Relaxed structures from a DFT study of these cases:
- an O vacancy with added N near the interface of SiO2 on Si3N4
- an O vacancy near the interface of SiO2 on Si3N4

They can include metastable forms and reference structures, such as a clean host or a free molecule. Learned potentials proposed many of the starting structures, and made any amorphous part.

A periodic cell (H11N82O74Si97, charge +1), relaxed in r2SCAN:
264
Lattice="11.3 0 0 0 11.3 0 0.0291 0.0511 25.4063" pbc="T T T"
O 6.304 10.143 0.13
Si 6.875 8.624 0.23
N 1.802 6.473 0.33
Si 3.213 9.735 0.297
O 10.512 10.588 0.315
O 9 5.896 0.37
N 10.722 7.867 0.422
Si 9.641 2.249 0.668
O 4.992 5.934 0.794
N 4.19 8.369 0.807
O 11.086 2.951 0.937
N 1.676 9.269 0.87
Si 1.157 2.018 1.047
Si 6.121 4.807 1.073
N 3.777 11.149 1.086
N 8.305 3.091 1.264
Si 3.482 3.831 1.314
Si 5.511 10.913 1.271
Si 10.02 6.616 1.396
N 6.266 1.041 1.606
O 2.559 2.542 1.669
N 5.091 3.518 1.722
N 9.271 0.868 1.825
N 6.637 7.969 1.827
Si 1.541 6.136 1.95
Si 10.629 11.123 1.872
N 11.217 5.513 1.992
Si 7.778 1.59 2.054
N 0.68 0.886 2.214
N 2.728 4.967 2.333
N 7.115 5.281 2.426
Si 5.035 8.415 2.362
Si 1.31 9.193 2.565
Si 5.524 2.16 2.716
Si 8.042 3.886 2.767
N 5.209 10.054 2.795
Si 7.408 6.923 2.932
N 9.16 7.095 2.907
H 10.275 9.052 2.931
N 10.987 9.771 2.854
Si 3.761 11.022 2.878
N 1.49 7.544 3.068
N 7.088 2.546 3.398
Si 10.991 4.62 3.436
H 3.654 6.864 3.456
N 2.389 10.183 3.507
N 4.312 1.268 3.631
N 0.886 3.432 3.742
N 9.492 3.862 3.713
N 4.424 7.474 3.683
Si 0.714 1.7 3.821
Si 2.394 4.246 3.845
H 9.7 1.743 3.998
N 10.473 1.292 4.456
Si 9.684 6.729 4.541
N 11.18 5.995 4.641
N 6.852 7.323 4.592
N 2.433 5.672 4.734
Si 1.36 6.923 4.712
N 1.959 1.143 4.906
N 3.438 3.522 4.997
Si 3.53 1.858 5.102
Si 1.9 10.715 5.088
H 7.412 2.437 5.194
N 8.498 5.543 5.192
Si 5.253 7.178 5.152
Si 9.051 3.965 5.423
N 0.338 10.398 5.675
Si 10.295 0.303 5.775
N 9.283 7.786 5.857
N 8.066 2.684 5.951
Si 3.312 4.981 5.963
N 4.876 5.657 6.033
Si 7.813 6.843 5.954
N 1.86 7.705 6.207
N 3.087 10.146 6.231
H 10.922 4.914 6.308
N 8.934 10.68 6.28
H 5.567 10.655 6.43
N 5.076 8.254 6.55
N 10.229 4.233 6.61
N 4.189 1.53 6.683
Si 3.36 8.528 6.783
Si 9.316 9.087 6.909
Si 4.295 11.129 6.971
N 10.758 0.858 7.303
N 2.279 5.177 7.376
Si 5.802 5.264 7.448
N 7.017 6.549 7.418
Si 0.379 10.641 7.376
Si 7.473 2.483 7.545
N 6.072 3.54 7.651
Si 1.827 6.806 7.739
N 7.714 9.159 7.757
Si 7.997 10.897 7.755
N 6.812 0.866 7.922
Si 6.348 8.132 7.867
N 10.78 9.299 7.973
Si 4.68 2.546 8.087
N 1.644 0.205 8.162
Si 10.254 3.8 8.238
N 0.587 3.166 8.275
N 3.176 7.701 8.32
Si 0.542 1.492 8.41
N 8.932 2.724 8.501
Si 1.97 4.074 8.639
N 4.231 10.844 8.701
N 3.27 3.088 8.881
N 4.902 5.541 8.857
N 0.597 6.973 8.955
Si 5.677 0.372 9.243
N 8.901 11.178 9.192
Si 0.265 8.628 9.327
Si 4.302 7.019 9.449
Si 2.618 10.977 9.45
N 5.63 8.141 9.464
Si 9.409 1.483 9.6
N 10.219 4.884 9.561
H 5.262 4.979 9.621
N 5.108 1.862 9.711
N 1.733 9.547 9.897
N 11.1 1.299 9.977
H 9.349 4.904 10.074
N 1.703 4.829 10.169
Si 0.248 5.753 10.202
N 6.489 10.642 10.289
Si 3.582 2.306 10.427
N 2.424 1.006 10.675
Si 8.067 11.18 10.683
Si 5.883 9.136 10.84
N 10.936 8.718 10.928
N 8.434 1.586 10.987
N 3.848 6.507 11.037
H 8.811 7.104 11.037
Si 0.663 0.909 11.394
Si 2.926 5.025 11.358
Si 1.212 9.226 11.502
N 3.675 3.486 11.713
N 11.17 6.271 11.831
Si 9.982 7.569 11.791
O 7.055 8.741 11.931
N 4.478 9.179 11.883
N 8.716 10.758 12.239
Si 3.764 7.656 12.322
N 0.969 10.717 12.293
Si 9.081 1.178 12.5
N 2.04 8.023 12.45
N 10.773 1.623 12.604
O 2.229 5.41 12.785
O 5.588 4.763 12.941
Si 1.148 6.603 12.952
Si 7.436 9.946 13.002
N 6.095 11.076 13.019
Si 4.523 3.546 13.271
Si 4.592 10.27 13.278
N 9.623 8.159 13.353
O 5.426 2.264 13.586
H 10.268 8.891 13.639
O 8.052 1.638 13.689
N 3.182 11.068 13.655
N 4.653 7.079 13.76
Si 6.001 5.977 13.926
O 7.45 6.763 13.896
Si 1.571 10.724 13.917
Si 6.509 1.156 13.954
O 1.238 3.022 14.147
Si 0.074 1.911 14.163
O 0.799 6.807 14.531
Si 8.412 7.936 14.54
O 3.602 3.742 14.635
O 0.716 0.527 14.701
O 1.143 9.377 14.686
N 7.548 9.437 14.656
N 4.879 9.57 14.872
O 10.259 2.329 15.237
Si 4.479 7.943 15.244
O 6.174 5.19 15.338
Si 2.239 3.258 15.416
O 6.397 0.55 15.473
Si 1.409 8 15.47
Si 6.303 10.222 15.654
O 2.978 7.764 15.759
O 9.112 7.769 15.981
O 2.401 1.832 16.227
O 1.478 4.319 16.44
O 5.553 7.414 16.356
Si 6.284 5.991 16.737
Si 10.223 2.025 16.826
O 10.45 5.755 16.832
O 0.783 8.15 16.941
O 8.726 1.561 17.141
O 6.152 9.965 17.25
O 0.049 0.966 17.27
Si 9.277 6.781 17.256
Si 1.655 0.871 17.361
Si 0.187 4.655 17.42
O 7.776 6.139 17.351
O 1.926 10.54 17.442
O 10.566 3.357 17.647
O 5.423 5.137 17.758
Si 1.195 9.226 18.107
O 4.654 2.783 18.349
Si 7.952 1.796 18.533
O 7.251 3.258 18.565
Si 5.818 10.772 18.63
O 4.355 0.147 18.747
O 6.812 0.709 18.705
O 2.235 1.544 18.721
Si 5.769 3.901 18.729
O 9.656 7.493 18.674
O 11.075 9.697 18.733
O 0.612 5.146 18.888
Si 3.802 1.632 19.114
O 2.093 8.406 19.206
Si 9.965 8.838 19.548
O 9.034 1.499 19.689
O 8.547 9.574 19.767
O 6.02 9.839 19.943
O 5.716 4.594 20.181
O 3.837 6.56 20.21
Si 0.739 4.983 20.493
Si 2.509 7.47 20.485
O 3.913 2.106 20.655
O 1.833 3.809 20.706
O 1.319 6.444 20.949
Si 7.364 9.843 20.858
Si 4.83 5.6 21.085
O 10.598 8.741 21.052
Si 8.961 0.994 21.225
O 10.652 4.551 21.277
Si 3.124 3.237 21.496
O 7.661 11.327 21.491
O 10.236 0.067 21.588
O 2.895 8.46 21.722
O 8.951 2.413 22.016
O 3.974 4.538 21.973
O 5.798 6.515 21.979
O 7.269 8.707 22.011
Si 10.835 9.965 22.122
Si 10.037 3.55 22.441
O 1.115 10.269 22.355
O 2.65 2.445 22.799
Si 6.813 7.395 22.868
O 11.273 2.67 22.981
Si 2.187 9.215 22.951
O 8.101 6.489 23.279
O 10.124 9.47 23.486
Si 1.395 2.923 23.662
O 9.333 4.319 23.693
O 1.442 4.606 23.741
O 1.273 8.152 23.78
O 3.676 6.544 23.99
O 3.218 9.835 24.056
Si 8.334 5.359 24.429
N 6.113 7.781 24.388
Si 2.538 5.497 24.558
H 9.556 1.797 24.71
O 1.495 1.868 24.896
O 6.916 4.771 25.015
Si 4.7 7.168 25.121
Si 9.963 9.27 25.073
O 3.36 4.238 25.174
Si 1.077 7.991 25.369
O 8.448 8.886 25.358

A periodic cell (H11N82O74Si97, charge +1), relaxed in HSE06:
264
Lattice="11.3 0 0 0 11.3 0 0.0291 0.0511 25.4063" pbc="T T T"
O 6.307 10.155 0.137
Si 6.867 8.634 0.238
Si 3.216 9.743 0.308
O 10.494 10.595 0.342
O 9.015 5.908 0.358
N 1.8 6.489 0.35
N 10.72 7.882 0.438
Si 9.641 2.261 0.71
O 4.998 5.932 0.791
N 4.196 8.381 0.808
N 1.68 9.28 0.885
O 11.087 2.962 0.969
Si 1.157 2.037 1.073
Si 6.133 4.809 1.081
N 3.784 11.156 1.091
N 8.3 3.1 1.293
Si 3.487 3.844 1.327
Si 5.516 10.919 1.284
Si 10.019 6.621 1.404
N 6.276 1.044 1.628
O 2.565 2.554 1.681
N 5.096 3.524 1.725
N 6.634 7.971 1.824
N 9.277 0.886 1.855
Si 10.629 11.136 1.897
N 11.216 5.518 1.999
Si 1.535 6.146 1.97
Si 7.782 1.604 2.085
N 0.688 0.891 2.227
N 2.726 4.976 2.343
N 7.121 5.291 2.426
Si 5.04 8.424 2.368
Si 1.312 9.202 2.58
Si 5.527 2.168 2.723
Si 8.043 3.901 2.801
N 5.211 10.061 2.8
Si 7.409 6.93 2.94
N 9.163 7.11 2.895
H 10.284 9.061 2.948
N 10.993 9.781 2.87
Si 3.765 11.028 2.882
N 1.485 7.552 3.082
N 7.082 2.558 3.42
Si 10.996 4.612 3.442
H 3.651 6.869 3.453
N 2.396 10.189 3.515
N 4.315 1.274 3.634
N 0.894 3.426 3.742
N 9.509 3.84 3.725
N 4.419 7.482 3.679
Si 0.726 1.697 3.836
Si 2.394 4.244 3.851
H 9.736 1.823 4.093
N 10.493 1.285 4.479
Si 9.677 6.707 4.522
N 11.18 5.987 4.637
N 6.847 7.365 4.574
N 2.431 5.67 4.737
Si 1.355 6.917 4.719
N 1.974 1.14 4.916
N 3.434 3.523 5.008
Si 3.538 1.86 5.104
N 8.468 5.537 5.112
Si 5.262 7.187 5.139
Si 1.916 10.715 5.099
H 7.444 2.449 5.203
Si 9.065 4.001 5.443
N 0.357 10.4 5.694
Si 10.323 0.301 5.802
N 9.292 7.764 5.844
Si 7.812 6.83 5.906
N 8.099 2.692 5.957
Si 3.317 4.988 5.964
N 4.884 5.651 6.013
N 1.864 7.696 6.213
N 3.1 10.135 6.234
N 8.966 10.665 6.286
H 10.887 4.968 6.353
H 5.59 10.659 6.407
N 5.081 8.257 6.533
N 10.216 4.266 6.64
N 4.206 1.521 6.682
Si 3.372 8.512 6.776
Si 9.334 9.062 6.896
Si 4.317 11.117 6.954
N 10.773 0.827 7.353
N 2.284 5.176 7.381
Si 5.822 5.251 7.409
N 7.028 6.534 7.378
Si 0.395 10.616 7.395
Si 7.514 2.471 7.546
N 6.105 3.527 7.644
Si 1.833 6.802 7.744
N 7.724 9.141 7.734
Si 8.02 10.873 7.744
Si 6.355 8.113 7.798
N 6.842 0.851 7.911
N 10.797 9.273 7.983
Si 4.711 2.541 8.068
N 1.681 0.178 8.157
Si 10.29 3.765 8.232
N 0.62 3.128 8.291
N 3.18 7.695 8.316
Si 0.589 1.465 8.432
N 8.974 2.679 8.512
Si 1.979 4.056 8.627
N 4.268 10.825 8.688
N 4.923 5.516 8.825
N 3.301 3.089 8.873
N 0.614 6.976 8.983
Si 5.709 0.365 9.209
N 8.927 11.131 9.186
Si 4.315 6.991 9.395
N 5.652 8.102 9.406
Si 0.281 8.628 9.35
Si 2.66 10.949 9.433
Si 9.485 1.419 9.577
N 10.246 4.844 9.568
H 5.295 4.963 9.587
N 5.137 1.85 9.693
N 1.749 9.548 9.912
N 11.171 1.218 10.009
H 9.347 4.931 10.017
N 1.704 4.817 10.16
Si 0.25 5.741 10.193
N 6.514 10.628 10.268
Si 3.613 2.294 10.393
N 2.502 0.968 10.682
Si 5.923 9.101 10.734
Si 8.099 11.157 10.664
N 8.516 1.538 10.981
N 3.861 6.477 10.996
H 8.843 7.132 11
N 10.967 8.747 10.97
Si 2.926 5.006 11.324
Si 0.76 0.821 11.409
Si 1.258 9.222 11.518
N 3.666 3.469 11.696
N 11.17 6.273 11.831
Si 9.997 7.585 11.788
N 4.47 9.144 11.757
O 7.029 8.702 11.891
N 8.715 10.714 12.24
Si 3.753 7.616 12.26
N 1.249 10.684 12.371
Si 9.128 1.119 12.495
N 2.063 7.996 12.474
N 10.848 1.46 12.633
O 2.25 5.399 12.767
Si 1.15 6.573 12.937
N 6.107 11.062 12.942
O 5.555 4.738 12.965
Si 7.437 9.89 12.96
Si 4.672 10.218 13.046
Si 4.477 3.528 13.252
N 9.537 8.179 13.345
O 5.373 2.222 13.515
O 8.038 1.613 13.636
N 4.657 7.106 13.706
H 10.2 8.879 13.665
Si 6.498 1.158 13.876
Si 5.97 5.966 13.919
O 7.429 6.711 13.894
Si 1.704 10.558 14.01
Si 0.152 1.78 14.175
O 1.141 3.046 14.239
N 3.474 10.558 14.17
O 0.742 6.751 14.51
Si 8.334 7.92 14.534
O 3.558 3.696 14.621
N 7.348 9.372 14.621
O 1.042 0.529 14.704
O 1.016 9.306 14.728
N 4.598 9.658 14.81
O 10.234 1.993 15.188
Si 4.373 7.915 15.177
O 6.318 0.563 15.392
O 6.078 5.229 15.358
Si 2.195 3.299 15.458
Si 1.318 7.92 15.485
Si 6.172 10.262 15.608
O 2.901 7.701 15.707
O 9.058 7.811 15.967
O 2.359 1.918 16.333
O 5.475 7.483 16.296
O 1.478 4.425 16.438
Si 6.204 6.055 16.736
Si 10.197 1.945 16.796
O 10.386 5.797 16.844
O 0.775 8.111 16.978
O 8.692 1.561 17.152
O 5.997 10.011 17.191
O 0.026 0.935 17.33
O 7.697 6.219 17.329
Si 9.215 6.828 17.254
Si 1.632 0.88 17.417
O 10.545 3.359 17.439
Si 0.14 4.682 17.382
O 1.91 10.542 17.447
O 5.365 5.195 17.769
Si 1.185 9.221 18.12
O 4.587 2.829 18.368
Si 7.904 1.817 18.529
O 7.183 3.271 18.526
Si 5.766 10.795 18.617
O 6.783 0.707 18.652
Si 5.717 3.94 18.725
O 9.593 7.528 18.67
O 11.063 9.684 18.736
O 4.323 0.188 18.771
O 2.197 1.525 18.79
O 0.518 5.074 18.883
Si 3.766 1.665 19.153
O 2.101 8.423 19.207
Si 9.934 8.858 19.559
O 8.966 1.541 19.701
O 8.523 9.605 19.759
O 6.003 9.842 19.902
O 5.7 4.627 20.174
O 3.82 6.578 20.227
Si 0.708 4.973 20.486
Si 2.487 7.479 20.493
O 3.906 2.133 20.684
O 1.834 3.834 20.704
Si 7.333 9.856 20.846
O 1.281 6.45 20.887
Si 4.82 5.623 21.097
O 10.556 8.757 21.06
Si 8.924 1.006 21.232
O 10.636 4.542 21.281
O 7.617 0.043 21.474
Si 3.109 3.264 21.52
O 10.193 0.067 21.576
O 2.848 8.463 21.733
O 8.944 2.412 22.033
O 3.972 4.557 21.978
O 5.793 6.533 21.977
O 7.238 8.719 21.991
Si 10.805 9.977 22.136
O 1.086 10.274 22.353
Si 10.024 3.555 22.458
O 2.629 2.472 22.813
Si 6.803 7.411 22.874
O 11.267 2.694 23.002
Si 2.158 9.229 22.97
O 8.087 6.503 23.276
O 10.112 9.495 23.505
Si 1.384 2.953 23.691
O 9.312 4.339 23.681
O 1.44 4.63 23.758
O 1.252 8.169 23.801
O 3.67 6.554 24.009
O 3.195 9.85 24.063
Si 8.328 5.378 24.433
N 6.105 7.796 24.389
Si 2.534 5.513 24.586
H 9.562 1.822 24.745
O 1.486 1.899 24.917
O 6.922 4.779 25.019
Si 4.702 7.173 25.134
Si 9.954 9.281 25.095
O 3.347 4.247 25.188
Si 1.074 8.006 25.393
O 8.439 8.886 25.353

A periodic cell (H11N82O74Si97, net moment 1 μB), relaxed in HSE06:
264
Lattice="11.3 0 0 0 11.3 0 0.0291 0.0511 25.4063" pbc="T T T"
O 6.305 10.151 0.14
Si 6.868 8.631 0.241
Si 3.218 9.736 0.31
O 10.498 10.592 0.329
O 9.02 5.899 0.356
N 1.796 6.48 0.351
N 10.721 7.876 0.437
Si 9.637 2.261 0.698
O 5.002 5.926 0.789
N 4.196 8.374 0.812
N 1.681 9.274 0.882
O 11.085 2.959 0.952
Si 1.156 2.036 1.063
Si 6.136 4.804 1.08
N 3.782 11.151 1.091
N 8.303 3.103 1.295
Si 3.485 3.842 1.329
Si 5.513 10.916 1.286
Si 10.014 6.62 1.408
N 6.273 1.043 1.624
O 2.56 2.553 1.678
N 5.095 3.521 1.724
N 9.27 0.881 1.831
N 6.63 7.97 1.827
Si 10.626 11.136 1.885
N 11.21 5.517 2.007
Si 1.53 6.142 1.973
Si 7.78 1.605 2.079
N 0.684 0.891 2.215
N 2.721 4.973 2.341
N 7.118 5.29 2.427
Si 5.037 8.423 2.374
Si 1.309 9.201 2.577
Si 5.524 2.164 2.723
Si 8.04 3.901 2.805
N 5.209 10.062 2.801
Si 7.4 6.93 2.95
N 9.155 7.114 2.894
H 10.277 9.063 2.942
N 10.988 9.781 2.856
Si 3.761 11.027 2.885
N 1.479 7.552 3.081
N 7.08 2.555 3.414
Si 10.985 4.623 3.457
H 3.629 6.892 3.468
N 2.389 10.19 3.513
N 4.312 1.273 3.632
N 0.881 3.429 3.741
N 9.496 3.852 3.739
N 4.409 7.49 3.686
Si 0.714 1.698 3.828
Si 2.384 4.243 3.849
H 9.736 1.876 4.104
N 10.473 1.283 4.45
Si 9.66 6.722 4.53
N 11.165 6.001 4.643
N 6.829 7.383 4.575
N 2.418 5.669 4.732
Si 1.348 6.922 4.725
N 1.965 1.144 4.902
N 3.433 3.527 4.995
Si 3.529 1.864 5.104
N 8.442 5.559 5.107
Si 1.899 10.72 5.1
H 7.424 2.465 5.202
Si 5.247 7.206 5.154
Si 9.035 4.026 5.457
N 0.333 10.412 5.676
Si 10.292 0.309 5.781
N 9.27 7.781 5.843
Si 7.79 6.852 5.916
N 8.07 2.715 5.959
Si 3.312 4.991 5.96
N 4.873 5.666 6.016
N 1.864 7.698 6.212
N 3.076 10.144 6.239
N 8.931 10.681 6.273
H 10.847 5.013 6.368
H 5.557 10.668 6.428
N 5.069 8.275 6.547
N 4.183 1.534 6.681
N 10.177 4.311 6.655
Si 3.361 8.524 6.793
Si 9.303 9.084 6.894
Si 4.284 11.132 6.971
N 10.74 0.85 7.319
N 2.289 5.172 7.373
Si 5.798 5.272 7.428
N 7.007 6.555 7.389
Si 0.361 10.638 7.383
Si 7.477 2.491 7.549
N 6.071 3.544 7.648
Si 1.839 6.796 7.742
N 7.7 9.161 7.732
Si 7.987 10.896 7.742
Si 6.333 8.135 7.84
N 6.804 0.871 7.912
N 10.769 9.283 7.956
N 1.637 0.206 8.147
Si 4.686 2.547 8.083
Si 10.263 3.796 8.243
N 0.597 3.158 8.267
N 3.175 7.696 8.322
Si 0.541 1.495 8.412
N 8.937 2.716 8.503
Si 1.967 4.065 8.629
N 4.22 10.847 8.698
N 4.912 5.544 8.846
N 3.276 3.088 8.878
N 0.598 6.957 8.946
Si 5.672 0.372 9.229
N 8.89 11.161 9.178
Si 0.254 8.61 9.309
Si 4.307 7.019 9.434
Si 2.603 10.974 9.436
N 5.63 8.144 9.451
Si 9.417 1.458 9.576
N 10.235 4.86 9.586
H 5.285 4.986 9.604
N 5.104 1.859 9.703
N 1.706 9.553 9.877
N 11.098 1.273 9.972
H 9.382 4.847 10.124
N 1.719 4.831 10.161
Si 0.259 5.742 10.201
N 6.48 10.645 10.281
Si 3.575 2.3 10.412
N 2.42 0.999 10.669
Si 8.063 11.175 10.665
Si 5.886 9.135 10.826
N 10.923 8.69 10.904
N 8.442 1.572 10.967
N 3.865 6.502 11.026
H 8.816 7.05 11.039
Si 2.94 5.025 11.344
Si 0.66 0.878 11.377
Si 1.191 9.22 11.476
N 3.68 3.479 11.704
N 11.184 6.255 11.835
Si 9.989 7.542 11.773
O 7.063 8.74 11.909
N 4.486 9.174 11.883
N 8.723 10.752 12.216
Si 3.769 7.649 12.308
N 0.963 10.696 12.279
N 2.046 8.024 12.422
Si 9.088 1.166 12.475
N 10.781 1.605 12.591
O 2.25 5.417 12.774
O 5.588 4.754 12.94
Si 1.165 6.608 12.935
Si 7.457 9.934 12.986
N 6.115 11.06 13.01
Si 4.529 3.532 13.254
N 9.618 8.153 13.328
Si 4.626 10.249 13.276
O 5.439 2.255 13.57
H 10.222 8.931 13.57
N 3.221 11.142 13.59
O 8.06 1.633 13.662
N 4.659 7.077 13.746
Si 6.524 1.146 13.933
Si 6 5.976 13.915
O 7.452 6.752 13.891
Si 1.594 10.727 13.863
Si 0.079 1.889 14.146
O 1.217 3.023 14.161
O 0.833 6.832 14.518
Si 8.412 7.935 14.519
O 3.601 3.712 14.618
N 7.569 9.437 14.639
O 0.759 0.521 14.679
O 1.293 9.393 14.694
N 4.852 9.581 14.88
O 10.252 2.271 15.219
Si 4.504 7.95 15.227
O 6.176 5.184 15.326
O 6.411 0.542 15.449
Si 2.241 3.252 15.406
Si 1.474 7.998 15.463
Si 6.298 10.21 15.615
O 3.023 7.7 15.785
O 9.114 7.754 15.961
O 2.407 1.834 16.229
O 5.595 7.419 16.33
O 1.496 4.319 16.436
Si 6.302 5.992 16.715
Si 10.232 2.012 16.81
O 10.474 5.769 16.837
O 0.819 8.174 16.921
O 8.741 1.556 17.154
Si 9.284 6.782 17.239
O 6.162 9.978 17.225
O 0.066 0.971 17.274
O 7.794 6.123 17.335
Si 1.67 0.877 17.366
Si 0.2 4.653 17.403
O 1.938 10.553 17.47
O 10.568 3.362 17.597
O 5.449 5.139 17.747
Si 1.209 9.227 18.105
O 4.669 2.799 18.375
Si 7.965 1.796 18.539
O 7.263 3.256 18.575
Si 5.834 10.775 18.604
O 4.378 0.162 18.74
O 6.83 0.708 18.703
O 2.256 1.554 18.719
Si 5.79 3.915 18.728
O 9.648 7.498 18.661
O 11.085 9.678 18.735
O 0.618 5.109 18.882
Si 3.819 1.638 19.12
O 2.101 8.406 19.207
Si 9.966 8.832 19.546
O 9.038 1.502 19.702
O 8.552 9.568 19.77
O 6.031 9.841 19.919
O 5.74 4.624 20.171
O 3.84 6.567 20.219
Si 0.744 4.971 20.485
Si 2.508 7.471 20.486
O 3.911 2.096 20.665
O 1.843 3.809 20.714
Si 7.362 9.841 20.848
O 1.317 6.437 20.923
Si 4.841 5.608 21.083
O 10.59 8.738 21.054
Si 8.965 0.988 21.233
O 10.657 4.541 21.267
Si 3.132 3.236 21.502
O 7.662 11.323 21.486
O 10.232 0.056 21.596
O 2.876 8.453 21.73
O 8.968 2.403 22.025
O 3.996 4.531 21.955
O 5.796 6.522 21.984
O 7.253 8.71 22.002
Si 10.83 9.954 22.132
Si 10.043 3.553 22.442
O 1.109 10.257 22.36
O 2.655 2.462 22.812
Si 6.807 7.403 22.874
O 11.285 2.693 22.992
Si 2.18 9.209 22.967
O 8.091 6.496 23.28
O 10.127 9.468 23.5
Si 1.404 2.948 23.678
O 9.324 4.335 23.669
O 1.453 4.625 23.75
O 1.27 8.153 23.799
O 3.674 6.55 24.012
O 3.21 9.836 24.064
Si 8.336 5.367 24.429
N 6.11 7.791 24.391
Si 2.538 5.51 24.586
H 9.548 1.833 24.731
O 1.496 1.899 24.909
O 6.929 4.77 25.018
Si 4.706 7.17 25.136
Si 9.958 9.273 25.09
O 3.352 4.244 25.188
Si 1.076 7.998 25.39
O 8.441 8.888 25.354
